Relaxed structures from a DFT study of these cases:
- solid Ti(C16H22N2Si)(NMe2)2 (C16H22N2Si has SMILES Cc1c(C)c(C)[c-]([Si](C)(C)[N-]c2ccccn2)c1C); molecular crystal, 4 formula units per primitive cell
- gaseous Ti(C16H22N2Si)(NMe2)2 (C16H22N2Si has SMILES Cc1c(C)c(C)[c-]([Si](C)(C)[N-]c2ccccn2)c1C); 4 formula units per primitive cell

They can include metastable forms, forms that only their symmetry keeps from distorting, and reference structures, such as a clean host or a free molecule. Many lattices were held, and may come from another functional.

The crystal (TiSiC20H34N4), relaxed in rev-vdW-DF2 with the lattice free:
{"group": "P2_1/c", "cell": {"a": 9.969, "b": 16.931, "c": 15.261, "beta": 123.9}, "sites": [["C", "4e", 0.0457, 0.097, 0.6126], ["C", "4e", 0.0592, 0.712, 0.2609], ["C", "4e", 0.0884, 0.6314, 0.2625], ["C", "4e", 0.1241, 0.5743, 0.6053], ["C", "4e", 0.1582, 0.2476, 0.0341], ["C", "4e", 0.2256, 0.091, 0.6863], ["C", "4e", 0.2267, 0.6087, 0.2661], ["C", "4e", 0.2281, 0.104, 0.8563], ["C", "4e", 0.2571, 0.147, 0.1646], ["C", "4e", 0.286, 0.7471, 0.2627], ["C", "4e", 0.3, 0.5456, 0.8404], ["C", "4e", 0.3009, 0.0565, 0.553], ["C", "4e", 0.3101, 0.0947, 0.7993], ["C", "4e", 0.3124, 0.7162, 0.047], ["C", "4e", 0.3269, 0.6662, 0.2677], ["C", "4e", 0.3389, 0.0711, 0.6617], ["C", "4e", 0.3959, 0.5718, 0.5399], ["C", "4e", 0.4216, 0.2183, 0.4171], ["C", "4e", 0.4754, 0.0765, 0.844], ["C", "4e", 0.4969, 0.0643, 0.7591], ["H", "4e", 0.0032, 0.6475, 0.8682], ["H", "4e", 0.0055, 0.1028, 0.5295], ["H", "4e", 0.0063, 0.5881, 0.2617], ["H", "4e", 0.012, 0.5434, 0.8815], ["H", "4e", 0.0214, 0.5946, 0.6078], ["H", "4e", 0.0317, 0.2401, 0.0107], ["H", "4e", 0.0452, 0.2324, 0.2389], ["H", "4e", 0.1097, 0.5104, 0.5883], ["H", "4e", 0.118, 0.6045, 0.5394], ["H", "4e", 0.1272, 0.1464, 0.8172], ["H", "4e", 0.1337, 0.1346, 0.1452], ["H", "4e", 0.1703, 0.0604, 0.4926], ["H", "4e", 0.1726, 0.1919, 0.5149], ["H", "4e", 0.1741, 0.207, 0.9836], ["H", "4e", 0.1752, 0.047, 0.858], ["H", "4e", 0.1778, 0.5559, 0.8219], ["H", "4e", 0.2363, 0.7338, 0.075], ["H", "4e", 0.2571, 0.5464, 0.268], ["H", "4e", 0.2629, 0.7427, 0.9681], ["H", "4e", 0.2751, 0.1072, 0.1141], ["H", "4e", 0.295, 0.2365, 0.3618], ["H", "4e", 0.3028, 0.6511, 0.0358], ["H", "4e", 0.3106, 0.6217, 0.5107], ["H", "4e", 0.3123, 0.1228, 0.9387], ["H", "4e", 0.3194, 0.0188, 0.342], ["H", "4e", 0.3241, 0.5174, 0.5216], ["H", "4e", 0.3402, 0.5033, 0.0479], ["H", "4e", 0.3457, 0.1308, 0.2474], ["H", "4e", 0.3614, 0.0984, 0.5307], ["H", "4e", 0.387, 0.5689, 0.92], ["H", "4e", 0.4218, 0.1533, 0.4271], ["H", "4e", 0.4351, 0.65, 0.2703], ["H", "4e", 0.4489, 0.571, 0.4931], ["H", "4e", 0.467, 0.2455, 0.4953], ["N", "4e", 0.1523, 0.7312, 0.7599], ["N", "4e", 0.2739, 0.2295, 0.1453], ["N", "4e", 0.3757, 0.6938, 0.7574], ["N", "4e", 0.4794, 0.7394, 0.1219], ["Si", "4e", 0.3172, 0.5938, 0.7361], ["Ti", "4e", 0.4306, 0.1979, 0.7525]]}

A free molecule (20 C, 34 H, 4 N, 1 Si and 1 Ti atoms), relaxed in rev-vdW-DF2:
60
pbc="F F F"
H -3.677 4.161 -1.471
H -3.797 3.394 -3.85
H -2.491 1.333 -4.505
H -1.141 0.151 -2.755
H 2.652 2.396 -0.836
H 0.921 2.356 -1.305
H 2.192 1.993 -2.511
H 3.369 -0.145 -2.412
H 3.01 -1.29 -1.096
H 3.906 0.223 -0.751
H -1.626 -2.71 -0.251
H -0.773 -3.858 -1.326
H -1.953 -2.703 -2
H 0.956 -2.982 -2.88
H 1.202 -1.207 -2.974
H -0.323 -1.94 -3.548
H 3.396 -2.446 2.586
H 3.909 -1.217 1.413
H 3.204 -2.752 0.853
H 0.969 -4.09 2.458
H 1.079 -3.972 0.691
H -0.51 -4.007 1.478
H 2.035 2.075 1.904
H 3.34 0.934 1.517
H 2.789 1.123 3.192
H -2.095 -2.717 2.048
H -2.601 -1.207 1.259
H -2.384 -1.261 3.017
H 0.616 3.4 1.048
H 0.044 3.416 2.738
H -1.007 4.011 1.422
H -3.203 2.594 2.083
H -3.433 0.848 1.864
H -2.671 1.457 3.356
N -2.412 2.648 -0.851
C -3.127 3.27 -1.797
C -3.197 2.847 -3.122
C -2.47 1.704 -3.478
C -1.719 1.044 -2.518
C -1.708 1.539 -1.192
N 1.815 0.458 -1.107
N -0.108 -1.834 -1.437
N -0.987 0.945 -0.181
C 1.893 1.866 -1.451
C 3.078 -0.218 -1.344
C -1.157 -2.82 -1.235
C 0.465 -1.992 -2.766
C 3.135 -1.968 1.624
C 0.513 -3.62 1.568
C 2.448 1.088 2.142
C -1.971 -1.624 2.063
C -0.262 3.248 1.692
C -2.75 1.609 2.267
C 1.765 -1.364 1.696
C 0.55 -2.127 1.687
C 1.44 -0.007 1.963
C -0.524 -1.239 1.935
C 0.009 0.104 2.068
Si -1.046 1.553 1.474
Ti 0.423 -0.471 -0.154
